Relaxed surfaces of GaTi6C5Sb (P-3m1)

Miller indices refer to the conventional cell with roughly a = 3.1 Å, c = 40.2 Å. A slab's termination, or an adsorbate's site, needn't be the most stable one. Unless it was free, the lattice is the bulk crystal's, which may come from another functional.

A (0001) slab (10 C, 2 Ga, 2 Sb and 12 Ti atoms), relaxed in r2SCAN:
26
Lattice="3.0959 0 0 -1.548 2.6812 0 0 0 50.4932" pbc="T T F"
Sb 0 0 7.356
Ti 1.548 0.894 9.7
C 0 1.787 10.756
Ti 0 0 12.117
C 1.548 0.894 13.281
Ti 0 1.787 14.549
C 0 0 15.772
Ti 1.548 0.894 16.991
C 0 1.787 18.261
Ti 0 0 19.425
C 1.548 0.894 20.79
Ti 0 1.787 21.837
Ga 0 0 24.014
Ga 0 0 26.479
Ti 1.548 0.894 28.656
C 0 1.787 29.703
Ti 0 0 31.068
C 1.548 0.894 32.232
Ti 0 1.787 33.502
C 0 0 34.722
Ti 1.548 0.894 35.944
C 0 1.787 37.213
Ti 0 0 38.377
C 1.548 0.894 39.738
Ti 0 1.787 40.793
Sb 0 0 43.138

A (10-13) slab (40 C, 8 Ga, 8 Sb and 48 Ti atoms), relaxed in r2SCAN with the first 40 atoms held:
104
Lattice="3.0959 0 0 1.548 40.975 0 0 0 25.3973" pbc="T T F"
C 1.548 13.334 10.724
C 3.096 27.31 10.788
C 1.548 32.37 10.889
Ga 3.096 38.186 11.142
Ti 3.096 1.941 11.177
Ti 1.548 6.868 11.252
Ti 3.096 11.824 11.333
Ti 1.548 25.993 11.435
Ti 3.096 30.949 11.516
Ti 1.548 35.876 11.591
Ga 3.096 40.606 11.626
C 3.096 5.447 11.879
C 1.548 10.507 11.981
C 3.096 24.483 12.044
C 1.548 29.578 12.153
Sb 3.096 16.496 12.268
C 3.096 34.675 12.262
Ti 1.548 4.13 12.527
Ti 3.096 9.087 12.608
Ti 1.548 14.018 12.684
Ti 1.548 23.273 12.714
Ti 3.096 28.204 12.789
Ti 1.548 33.161 12.87
C 3.096 2.616 13.135
Sb 3.096 20.795 13.129
C 1.548 7.713 13.244
C 3.096 12.808 13.353
C 1.548 26.784 13.417
C 3.096 31.844 13.518
Ti 1.548 1.414 13.806
Ga 1.548 37.66 13.771
Ti 3.096 6.342 13.881
Ti 1.548 11.298 13.962
Ti 3.096 25.467 14.064
Ti 1.548 30.423 14.145
Ti 3.096 35.35 14.22
Ga 1.548 40.08 14.255
C 1.548 4.921 14.508
C 3.096 9.98 14.61
C 1.548 23.957 14.673
Ti 1.548 14.813 7.416
Ti 3.096 9.97 7.566
Sb 3.096 22.074 7.689
Ti 1.548 34.116 7.822
C 1.548 8.753 7.949
C 3.096 13.704 8.011
C 3.096 3.366 8.059
C 3.096 32.892 8.214
C 1.548 27.636 8.358
Ti 1.548 2.388 8.565
Ga 1.548 38.558 8.676
Ti 3.096 7.323 8.758
Ti 1.548 12.378 8.849
Ti 3.096 26.511 8.855
Sb 1.548 16.988 8.964
Ti 1.548 31.459 9.026
Ti 3.096 36.387 9.036
C 1.548 6.016 9.249
C 3.096 10.982 9.314
Ga 1.548 40.929 9.32
C 1.548 25.014 9.458
C 3.096 30.175 9.52
C 1.548 35.146 9.607
Ti 3.096 4.605 9.829
Ti 3.096 23.841 10.002
Ti 1.548 9.613 10.056
Ti 3.096 14.591 10.057
Ti 1.548 28.712 10.117
Sb 1.548 21.248 10.322
Ti 3.096 33.706 10.304
C 1.548 3.141 10.522
C 3.096 8.225 10.611
C 3.096 29.066 14.787
C 1.548 34.15 14.875
Ti 3.096 3.584 15.093
Sb 1.548 16.043 15.075
Ti 1.548 8.579 15.28
Ti 3.096 22.7 15.341
Ti 1.548 27.678 15.341
Ti 3.096 13.449 15.396
Ti 3.096 32.686 15.568
C 1.548 2.144 15.79
C 3.096 7.116 15.878
C 1.548 12.276 15.939
C 3.096 26.309 16.083
C 1.548 31.275 16.149
Ga 3.096 37.337 16.077
Ti 3.096 0.903 16.362
Ti 1.548 5.831 16.372
Sb 1.548 20.303 16.434
Ti 3.096 10.78 16.542
Ti 1.548 24.913 16.548
Ti 3.096 29.968 16.64
Ga 3.096 39.708 16.721
Ti 1.548 34.902 16.832
C 1.548 9.654 17.039
C 3.096 4.399 17.183
C 3.096 33.925 17.338
C 3.096 23.586 17.386
C 1.548 28.537 17.449
Ti 1.548 3.174 17.575
Sb 3.096 15.216 17.708
Ti 3.096 27.32 17.831
Ti 1.548 22.478 17.981

A (10-12) slab (40 C, 8 Ga, 8 Sb and 48 Ti atoms), relaxed in r2SCAN with the first 38 atoms held:
104
Lattice="3.0959 0 0 0 40.534 0 0 0 25.2536" pbc="T T F"
Ti 0 31.404 10.649
Ti 0 5.062 10.739
Ti 1.548 26.453 10.89
C 1.548 13.775 11.001
C 0 8.684 11.223
C 0 35.17 11.151
C 1.548 3.59 11.445
C 1.548 30.077 11.373
C 0 24.986 11.595
Ti 0 12.307 11.706
Ti 1.548 7.357 11.947
Ti 1.548 33.699 11.857
Ti 0 28.747 12.097
Ti 0 2.435 12.192
Sb 0 17.03 12.337
Ti 1.548 23.821 12.342
C 1.548 11.035 12.438
Ga 1.548 38.247 12.464
C 0 32.427 12.588
C 0 5.979 12.665
Ga 1.548 0.159 12.79
C 1.548 27.371 12.815
Ti 1.548 14.584 12.912
Sb 0 21.376 12.917
Ti 0 35.971 13.061
Ti 0 9.659 13.156
Ti 1.548 31.049 13.306
Ti 1.548 4.707 13.397
Ti 0 26.098 13.547
C 0 13.42 13.658
C 1.548 34.816 13.809
C 1.548 8.329 13.88
C 0 29.722 14.031
C 0 3.236 14.102
C 1.548 24.631 14.253
Ti 1.548 11.953 14.364
Ti 0 33.344 14.514
Ti 0 7.002 14.605
Sb 0 22.303 7.401
C 0 6.466 7.572
Ti 1.548 15.055 7.616
C 1.548 27.913 7.725
Ti 1.548 5.371 8.12
Ti 0 10.267 8.064
Ti 0 36.957 8.086
Ti 1.548 31.683 8.184
C 0 13.978 8.262
Ti 0 26.804 8.277
Ga 1.548 39.486 8.254
C 1.548 9.123 8.527
C 1.548 35.7 8.477
C 0 30.545 8.665
C 0 3.885 8.821
Sb 1.548 17.325 9.024
C 1.548 25.354 8.987
Ti 0 7.614 9.235
Ti 1.548 12.725 9.213
Ti 0 34.266 9.29
Ti 1.548 29.033 9.402
Ti 1.548 2.804 9.505
Ti 0 24.215 9.6
C 0 11.368 9.745
C 1.548 32.83 9.825
Ga 0 0.542 10.005
C 1.548 6.345 10.01
Sb 1.548 21.648 10.092
C 0 27.756 10.167
Ti 0 15.001 10.258
Ga 0 38.579 10.303
Ti 1.548 36.404 10.509
Ti 1.548 9.987 10.559
Ti 1.548 2.001 14.745
Ti 1.548 28.419 14.694
Ti 0 23.405 14.996
Ga 0 40.361 14.95
C 0 10.65 15.087
Sb 1.548 16.758 15.161
C 1.548 32.061 15.244
Ga 0 37.864 15.249
C 1.548 5.576 15.429
C 0 27.038 15.508
Ti 0 14.191 15.654
Ti 1.548 35.602 15.749
Ti 1.548 9.373 15.852
Ti 0 4.139 15.964
Ti 1.548 25.681 16.04
Ti 0 30.792 16.018
Sb 1.548 21.081 16.23
C 1.548 13.052 16.267
C 0 34.521 16.432
C 0 7.861 16.588
C 1.548 29.282 16.727
C 1.548 2.706 16.777
Ti 0 11.602 16.976
C 0 24.428 16.992
Ga 1.548 39.454 17
Ti 1.548 6.723 17.07
Ti 1.548 33.035 17.134
Ti 0 1.449 17.168
Ti 0 28.138 17.19
C 1.548 10.493 17.529
Ti 1.548 23.351 17.638
C 0 31.94 17.681
Sb 0 16.103 17.853

A (10-12) slab (40 C, 8 Ga, 8 Sb and 48 Ti atoms), relaxed in r2SCAN with the first 39 atoms held:
104
Lattice="3.0959 0 0 0 40.534 0 0 0 25.1857" pbc="T T F"
Ti 0 14.939 10.583
Sb 1.548 21.731 10.588
Ti 1.548 36.326 10.732
Ti 1.548 10.013 10.827
Ti 0 31.404 10.977
Ti 0 5.062 11.068
Ti 1.548 26.453 11.218
C 1.548 13.775 11.329
C 0 35.17 11.48
C 0 8.684 11.551
C 1.548 30.077 11.702
C 1.548 3.59 11.773
C 0 24.986 11.924
Ti 0 12.307 12.035
Ti 1.548 33.699 12.185
Ti 1.548 7.357 12.276
Ti 0 28.747 12.426
Ti 0 2.435 12.521
Sb 0 17.03 12.665
Ti 1.548 23.821 12.67
C 1.548 11.035 12.767
Ga 1.548 38.247 12.792
C 0 32.427 12.917
C 0 5.979 12.994
Ga 1.548 0.159 13.118
C 1.548 27.371 13.144
Ti 1.548 14.584 13.24
Sb 0 21.376 13.245
Ti 0 35.971 13.39
Ti 0 9.659 13.485
Ti 1.548 31.049 13.635
Ti 1.548 4.707 13.725
Ti 0 26.098 13.876
C 0 13.42 13.987
C 1.548 34.816 14.137
C 1.548 8.329 14.209
C 0 3.236 14.431
C 0 29.722 14.359
C 1.548 24.631 14.581
Sb 0 17.202 6.6
Ti 1.548 24.7 7.311
C 1.548 26.619 7.347
Sb 0 22.334 7.472
Ga 1.548 38.627 7.519
C 1.548 11.54 7.674
C 0 32.92 7.836
C 0 6.407 7.882
Ti 1.548 15.198 7.93
Ti 0 36.495 8.063
Ti 0 10.361 8.257
Ti 1.548 31.74 8.395
Ti 1.548 5.362 8.48
Ga 1.548 0.289 8.559
Ti 0 26.732 8.614
C 0 14.16 8.686
C 1.548 35.519 8.827
C 1.548 9.035 8.912
C 0 30.351 9.063
C 0 3.872 9.174
C 1.548 25.315 9.329
Ti 1.548 12.649 9.354
Ti 0 34.009 9.515
Ti 0 7.688 9.586
Sb 1.548 17.418 9.744
Ti 1.548 2.767 9.848
Ti 1.548 29.164 9.873
Ti 0 24.16 9.972
Ga 0 38.575 9.952
C 0 11.382 10.116
C 1.548 32.744 10.265
C 1.548 6.337 10.352
C 0 27.765 10.471
Ga 0 0.476 10.726
Ti 1.548 11.977 14.649
Ti 0 33.373 14.795
Ti 0 6.956 14.857
Ti 1.548 28.361 15.003
Ti 1.548 2.03 15.148
Ga 0 37.887 15.319
C 0 10.643 15.434
Ti 0 23.444 15.424
Sb 1.548 16.565 15.625
C 1.548 32.066 15.589
Ga 0 40.316 15.614
C 1.548 5.646 15.691
C 0 27.097 15.831
Ti 0 14.182 15.926
Ti 1.548 9.295 16.019
Sb 1.548 21.033 16
Ti 1.548 35.631 16.017
Ti 0 30.719 16.169
Ti 0 4.268 16.268
Ti 1.548 25.642 16.46
C 1.548 12.946 16.676
C 0 34.417 16.807
C 0 7.961 16.9
C 0 24.475 17.013
C 1.548 29.388 17.053
C 1.548 2.933 17.167
Ti 0 11.659 17.162
Ti 1.548 33.123 17.3
Ti 1.548 6.745 17.378
Ti 0 28.178 17.507
Ti 0 1.742 17.553

A (10-11) slab (40 C, 8 Ga, 8 Sb and 48 Ti atoms), relaxed in r2SCAN with the first 40 atoms held:
104
Lattice="3.0959 0 0 1.548 40.2671 0 0 0 25.1964" pbc="T T F"
C 3.096 4.209 10.583
Sb 1.548 17.678 10.586
Ti 3.096 31.731 10.628
Ti 3.096 8 10.836
Sb 1.548 22.053 10.878
C 3.096 35.522 10.881
C 3.096 11.703 11.083
Ti 1.548 26.807 11.195
Ti 3.096 15.276 11.321
Ti 1.548 3.105 11.405
C 1.548 30.455 11.438
C 1.548 6.673 11.643
Ti 1.548 34.101 11.682
Ti 1.548 10.377 11.89
C 3.096 25.39 11.996
Ga 1.548 38.679 11.987
C 1.548 14.163 12.143
Ga 3.096 0.874 12.152
Ti 3.096 29.176 12.249
Ti 3.096 5.452 12.457
C 3.096 32.88 12.496
C 3.096 9.098 12.7
Ti 3.096 36.448 12.734
Ti 1.548 24.277 12.818
Ti 3.096 12.746 12.944
C 1.548 27.85 13.056
C 1.548 4.031 13.258
Sb 3.096 17.5 13.261
Ti 1.548 31.553 13.303
Ti 1.548 7.822 13.511
Sb 3.096 21.875 13.553
C 1.548 35.344 13.556
C 1.548 11.524 13.758
Ti 3.096 26.628 13.87
Ti 1.548 15.098 13.996
Ti 3.096 2.927 14.08
C 3.096 30.276 14.114
C 3.096 6.495 14.318
Ti 3.096 33.922 14.357
Ti 3.096 10.199 14.565
Sb 3.096 15.522 6.27
Ti 1.548 25.1 7.403
Sb 3.096 22.742 7.531
C 3.096 9.249 7.589
Ti 3.096 36.761 7.625
Ti 3.096 13.11 7.794
C 1.548 27.959 7.865
C 1.548 4.06 8.081
Ti 1.548 31.846 8.139
C 1.548 35.614 8.11
Ti 1.548 8.155 8.255
C 1.548 11.966 8.377
Ti 1.548 15.529 8.712
Ti 3.096 27.018 8.654
C 3.096 30.718 8.691
Ti 3.096 3.2 8.756
C 3.096 6.835 9.003
Ti 3.096 34.385 9.133
Ti 3.096 10.537 9.19
C 1.548 25.552 9.36
Ga 3.096 38.818 9.391
C 3.096 14.352 9.476
Ti 1.548 29.3 9.519
Ti 1.548 5.588 9.727
Ga 1.548 0.921 9.849
C 1.548 33.044 9.755
C 1.548 9.291 10.03
Ti 3.096 24.443 10.082
Ti 1.548 36.666 10.068
Ti 1.548 12.936 10.311
C 3.096 28.08 10.4
Ga 3.096 38.515 14.394
C 1.548 25.219 14.667
C 3.096 13.982 14.806
Ga 1.548 0.726 14.914
Ti 1.548 29.01 14.871
Ti 1.548 5.222 15.067
C 1.548 32.692 15.166
C 1.548 8.902 15.436
Ti 1.548 36.29 15.415
Ti 3.096 24.069 15.581
Ti 1.548 12.653 15.667
C 3.096 27.727 15.749
C 3.096 3.933 15.954
Ti 3.096 7.565 16.05
Ti 3.096 31.479 16.021
Sb 1.548 17.328 16.126
C 3.096 35.231 16.167
Sb 1.548 21.725 16.386
C 3.096 11.225 16.477
Ti 1.548 26.33 16.454
Ga 1.548 38.786 16.562
Ti 1.548 2.826 16.733
Ti 3.096 14.892 16.736
C 1.548 30.02 16.837
C 1.548 6.365 17.044
Ti 1.548 10.115 17.047
Ti 1.548 33.806 16.974
C 3.096 25.207 17.098
C 1.548 13.873 17.28
Ga 3.096 0.78 17.437
Ti 3.096 28.912 17.362
Ti 3.096 5.169 17.608
C 3.096 32.747 17.598
